Relaxed point defects in NiSi (Pnma)

Each is one defect in a periodic cell, named by the atoms that it adds and removes. Nearby atoms may have rearranged, and its site needn't be the most stable one. Unless it was free, the lattice is the bulk crystal's, which may come from another functional.

Os in place of one Ni atom (Ni31OsSi32), relaxed in r2SCAN:
64
Lattice="5.1044 -6.7077 5.5583 -5.1044 -6.7077 5.5583 -5.1044 -6.7077 -5.5583" pbc="T T T"
Si -4.192 -9.215 -2.305
Si -4.191 -5.869 -2.266
Ni -7.689 -10.896 -1.746
Ni -2.605 -10.888 -1.748
Ni -2.596 -7.542 -1.711
Ni -2.596 -4.197 -1.711
Ni -5.145 -10.898 -1.06
Ni -5.146 -7.558 -1.01
Si -6.723 -12.577 -0.489
Si -1.689 -12.577 -0.521
Si -6.745 -9.233 -0.461
Si -1.647 -9.227 -0.467
Si -1.635 -5.869 -0.461
Si -1.647 -2.512 -0.467
Si -3.475 -10.893 0.459
Si -3.462 -7.551 0.488
Ni -5.062 -12.577 1.044
Os 0.036 -12.577 1.046
Ni -5.063 -9.232 1.042
Ni 0.042 -9.227 1.048
Ni 0.044 -5.869 1.048
Ni 0.042 -2.511 1.048
Ni -7.562 -12.577 1.735
Ni -2.561 -12.577 1.722
Ni -2.506 -9.231 1.732
Ni -2.513 -5.869 1.735
Si -6.017 -14.255 2.319
Si -6.017 -10.899 2.319
Si -0.907 -7.551 2.3
Si -0.907 -4.188 2.3
Si -0.917 -14.283 2.365
Si -0.917 -10.871 2.365
Si -4.193 -15.909 3.228
Si -4.193 -9.245 3.228
Si 0.907 -5.869 3.242
Si -4.191 -12.577 3.257
Si 0.913 -9.232 3.254
Si -4.194 -5.869 3.258
Ni -2.595 -14.262 3.849
Ni -2.595 -10.892 3.849
Ni -2.584 -7.551 3.812
Ni 2.5 -7.558 3.81
Ni -5.14 -17.564 4.457
Ni -5.144 -14.254 4.513
Ni -5.144 -10.9 4.513
Ni -0.042 -10.888 4.548
Ni -5.14 -7.59 4.457
Ni -0.04 -7.548 4.499
Si -1.637 -12.577 5.089
Si -1.64 -9.214 5.098
Si -3.434 -17.605 5.998
Si -3.469 -14.259 6.037
Si -3.469 -10.895 6.037
Si 1.642 -10.895 6.046
Si 1.63 -7.553 6.018
Si -3.434 -7.55 5.998
Ni 0.038 -12.577 6.611
Ni 0.042 -9.214 6.6
Ni -2.516 -15.941 7.29
Ni -2.512 -12.577 7.286
Ni -2.516 -9.213 7.29
Ni 2.599 -9.215 7.29
Si -0.913 -14.263 7.858
Si -0.913 -10.891 7.858

Os in place of one Si atom (Ni32OsSi31), relaxed in r2SCAN:
64
Lattice="5.1044 -6.7077 5.5583 -5.1044 -6.7077 5.5583 -5.1044 -6.7077 -5.5583" pbc="T T T"
Si -4.169 -9.279 -2.346
Os -4.432 -5.869 -1.907
Ni -2.566 -10.926 -1.755
Ni -7.709 -10.974 -1.745
Ni -2.555 -7.663 -1.731
Ni -2.555 -4.075 -1.731
Ni -5.132 -10.908 -1.063
Ni -5.232 -7.925 -0.933
Si -1.753 -5.869 -0.571
Si -1.625 -12.577 -0.461
Si -1.606 -9.261 -0.457
Si -1.606 -2.477 -0.457
Si -6.742 -12.577 -0.416
Si -6.844 -9.349 -0.429
Si -3.465 -7.595 0.422
Si -3.436 -10.92 0.465
Ni 0.037 -12.577 1.021
Ni 0.01 -5.869 1.001
Ni -5.062 -12.577 1.062
Ni -5.067 -9.322 1.089
Ni 0.05 -9.229 1.059
Ni 0.05 -2.51 1.059
Ni -2.49 -12.577 1.735
Ni -2.483 -9.244 1.733
Ni -2.522 -5.869 1.671
Ni -7.66 -12.577 1.818
Si -6.013 -14.219 2.348
Si -6.013 -10.935 2.348
Si -0.928 -7.529 2.283
Si -0.928 -4.21 2.283
Si -0.805 -14.182 2.413
Si -0.805 -10.972 2.413
Si -4.192 -15.932 3.242
Si -4.192 -9.223 3.242
Si 0.936 -9.167 3.213
Si -4.215 -5.869 3.168
Si 0.923 -5.869 3.19
Si -4.142 -12.577 3.276
Ni -2.606 -14.317 3.823
Ni -2.606 -10.837 3.823
Ni -2.604 -7.472 3.814
Ni 2.539 -7.52 3.804
Ni -5.137 -17.627 4.47
Ni -5.146 -14.243 4.517
Ni -5.146 -10.911 4.517
Ni -5.137 -7.527 4.47
Ni -0.028 -7.539 4.496
Ni -0.127 -10.521 4.625
Si -1.554 -12.577 4.9
Si -1.739 -9.097 5.129
Si -3.442 -14.234 5.991
Si -3.442 -10.92 5.991
Si 1.639 -10.851 5.98
Si 1.668 -7.527 6.023
Si -3.5 -17.648 6.059
Si -3.5 -7.506 6.059
Ni 0.087 -12.577 6.49
Ni 0.037 -9.124 6.648
Ni -2.479 -12.577 7.235
Ni -2.514 -15.928 7.273
Ni -2.514 -9.226 7.273
Ni 2.621 -9.203 7.292
Si -0.886 -14.261 7.806
Si -0.886 -10.893 7.806

Pd in place of one Ni atom (Ni31PdSi32), relaxed in r2SCAN:
64
Lattice="5.1044 -6.7077 5.5583 -5.1044 -6.7077 5.5583 -5.1044 -6.7077 -5.5583" pbc="T T T"
Si -4.195 -9.213 -2.314
Si -4.137 -5.869 -2.219
Ni -7.689 -10.899 -1.747
Ni -2.604 -10.877 -1.748
Ni -2.581 -7.561 -1.722
Ni -2.581 -4.178 -1.722
Ni -5.145 -10.898 -1.058
Ni -5.146 -7.551 -1.027
Si -6.739 -12.577 -0.477
Si -1.712 -12.577 -0.542
Si -6.739 -9.22 -0.47
Si -1.636 -9.231 -0.461
Si -1.638 -5.869 -0.468
Si -1.636 -2.507 -0.461
Si -3.469 -10.896 0.462
Si -3.458 -7.545 0.475
Ni -5.065 -12.577 1.046
Pd 0.028 -12.577 1.041
Ni -5.061 -9.224 1.044
Ni 0.044 -9.234 1.048
Ni 0.041 -5.869 1.047
Ni 0.044 -2.504 1.048
Ni -7.593 -12.577 1.736
Ni -2.543 -12.577 1.736
Ni -2.52 -9.222 1.733
Ni -2.506 -5.869 1.73
Si -6.012 -14.256 2.312
Si -6.012 -10.898 2.312
Si -0.904 -7.55 2.301
Si -0.904 -4.188 2.301
Si -0.945 -14.311 2.371
Si -0.945 -10.843 2.371
Si -4.2 -15.926 3.24
Si -4.2 -9.228 3.24
Si 0.909 -9.234 3.244
Si -4.192 -5.869 3.239
Si 0.908 -5.869 3.244
Si -4.206 -12.577 3.253
Ni -2.616 -14.254 3.846
Ni -2.616 -10.9 3.846
Ni 2.501 -7.569 3.81
Ni -2.584 -7.547 3.811
Ni -5.141 -17.592 4.482
Ni -5.147 -14.256 4.515
Ni -5.147 -10.898 4.515
Ni -0.041 -10.896 4.531
Ni -5.141 -7.562 4.482
Ni -0.04 -7.548 4.501
Si -1.647 -12.577 5.095
Si -1.635 -9.226 5.089
Si -3.409 -17.569 5.988
Si -3.47 -14.255 6.038
Si -3.47 -10.899 6.038
Si 1.646 -10.901 6.033
Si -3.409 -7.585 5.988
Si 1.636 -7.55 6.02
Ni 0.04 -12.577 6.602
Ni 0.043 -9.222 6.602
Ni -2.504 -15.926 7.293
Ni -2.514 -12.577 7.293
Ni -2.504 -9.228 7.293
Ni 2.585 -9.225 7.291
Si -0.909 -14.253 7.862
Si -0.909 -10.901 7.862

Pd in place of one Si atom (Ni32PdSi31), relaxed in r2SCAN:
64
Lattice="5.1044 -6.7077 5.5583 -5.1044 -6.7077 5.5583 -5.1044 -6.7077 -5.5583" pbc="T T T"
Si -4.201 -9.185 -2.303
Pd -4.252 -5.869 -2.203
Ni -7.699 -10.917 -1.757
Ni -2.596 -10.885 -1.755
Ni -2.518 -7.693 -1.697
Ni -2.518 -4.046 -1.697
Ni -5.141 -10.892 -1.07
Ni -5.272 -7.734 -0.901
Si -1.718 -5.869 -0.566
Si -6.715 -12.577 -0.493
Si -1.663 -12.577 -0.52
Si -6.803 -9.291 -0.438
Si -1.603 -9.269 -0.433
Si -1.603 -2.47 -0.433
Si -3.472 -7.581 0.435
Si -3.455 -10.905 0.455
Ni -0.015 -12.577 0.931
Ni -5.031 -12.577 1.042
Ni 0.003 -5.869 1.022
Ni -5.068 -9.287 1.079
Ni 0.051 -9.254 1.07
Ni 0.051 -2.485 1.07
Ni -7.535 -12.577 1.64
Ni -2.502 -12.577 1.714
Ni -2.489 -9.258 1.737
Ni -2.526 -5.869 1.684
Si -6.009 -14.226 2.332
Si -6.009 -10.928 2.332
Si -0.92 -7.55 2.282
Si -0.92 -4.189 2.282
Si -0.825 -14.169 2.401
Si -0.825 -10.985 2.401
Si -4.187 -15.916 3.242
Si -4.187 -9.238 3.242
Si -4.19 -5.869 3.217
Si 0.902 -5.869 3.22
Si -4.164 -12.577 3.256
Si 0.903 -9.262 3.255
Ni -2.605 -14.263 3.842
Ni -2.605 -10.891 3.842
Ni 2.508 -7.562 3.803
Ni -2.594 -7.529 3.801
Ni -5.138 -17.609 4.474
Ni -5.124 -14.244 4.518
Ni -5.124 -10.91 4.518
Ni -0.036 -7.555 4.488
Ni -5.138 -7.545 4.474
Ni -0.168 -10.713 4.657
Si -1.593 -12.577 5.057
Si -1.698 -9.155 5.12
Si -3.488 -17.653 6.03
Si -3.465 -14.248 6.038
Si -3.465 -10.906 6.038
Si 1.633 -10.865 5.993
Si -3.488 -7.501 6.03
Si 1.65 -7.542 6.013
Ni 0.043 -12.577 6.602
Ni 0.036 -9.159 6.638
Ni -2.525 -15.953 7.279
Ni -2.508 -12.577 7.285
Ni -2.525 -9.201 7.279
Ni 2.616 -9.188 7.296
Si -0.908 -14.274 7.837
Si -0.908 -10.88 7.837
